Relaxed structures from a DFT study of gaseous GaH2Cl; name: chlorodihydridogallium

They can include metastable forms and fragments. An ion may have rearranged or come apart. Learned potentials proposed many of the starting structures.

The neutral form of GaH2Cl (1 Cl, 1 Ga and 2 H atoms, singlet), relaxed in ωB97X-D3(BJ):
4
pbc="F F F"
Ga 0.044 0.078 -0.183
H 0.409 -0.965 -1.274
H -0.038 1.624 -0.29
Cl -0.416 -0.737 1.747

The cation of GaH2Cl (1 Cl, 1 Ga and 2 H atoms, charge +1, doublet), relaxed in ωB97X-D3(BJ):
4
pbc="F F F"
Ga 0.102 -0.245 -0.297
H 0.501 -1.058 -1.516
H -0.152 1.41 0.079
Cl -0.45 -0.107 1.734

The anion of GaH2Cl (1 Cl, 1 Ga and 2 H atoms, charge -1, doublet), relaxed in ωB97X-D3(BJ):
4
pbc="F F F"
Ga 0.494 0.147 -0.09
H 0.33 -0.921 -1.289
H -0.235 1.563 -0.347
Cl -0.588 -0.789 1.727
